Relaxed structures: Pd5Zn

In Pd5Zn, every Zn atom was replaced by Mg, Cu or Ga. Each began in the structure of Pd5Zn, and the atoms and the lattice relaxed within its symmetry.

Pd5Mg (P-62m), relaxed in r2SCAN:
{"group": "P-62m", "cell": {"a": 4.812, "c": 4.525}, "sites": [["Mg", "1a", 0, 0, 0], ["Pd", "2c", "1/3", "2/3", 0], ["Pd", "3g", 0, 0.3357, 0.5]]}

Pd5Cu (P-62m), relaxed in r2SCAN:
{"group": "P-62m", "cell": {"a": 4.719, "c": 4.508}, "sites": [["Cu", "1a", 0, 0, 0], ["Pd", "2c", "1/3", "2/3", 0], ["Pd", "3g", 0, 0.3288, 0.5]]}

Pd5Ga (P-62m), relaxed in PBEsol:
{"group": "P-62m", "cell": {"a": 4.726, "c": 4.478}, "sites": [["Ga", "1a", 0, 0, 0], ["Pd", "2c", "1/3", "2/3", 0], ["Pd", "3g", 0, 0.3306, 0.5]]}

Pd5Mg (P-62m), held on the lattice of Pd5Zn, relaxed in r2SCAN:
{"group": "P-62m", "cell": {"a": 4.751, "c": 4.511}, "sites": [["Mg", "1a", 0, 0, 0], ["Pd", "2c", "1/3", "2/3", 0], ["Pd", "3g", 0, 0.3351, 0.5]]}

Pd5Mg (P-62m), held on the lattice of Pd5Zn, relaxed in PBEsol:
{"group": "P-62m", "cell": {"a": 4.714, "c": 4.48}, "sites": [["Mg", "1a", 0, 0, 0], ["Pd", "2c", "1/3", "2/3", 0], ["Pd", "3g", 0, 0.3366, 0.5]]}
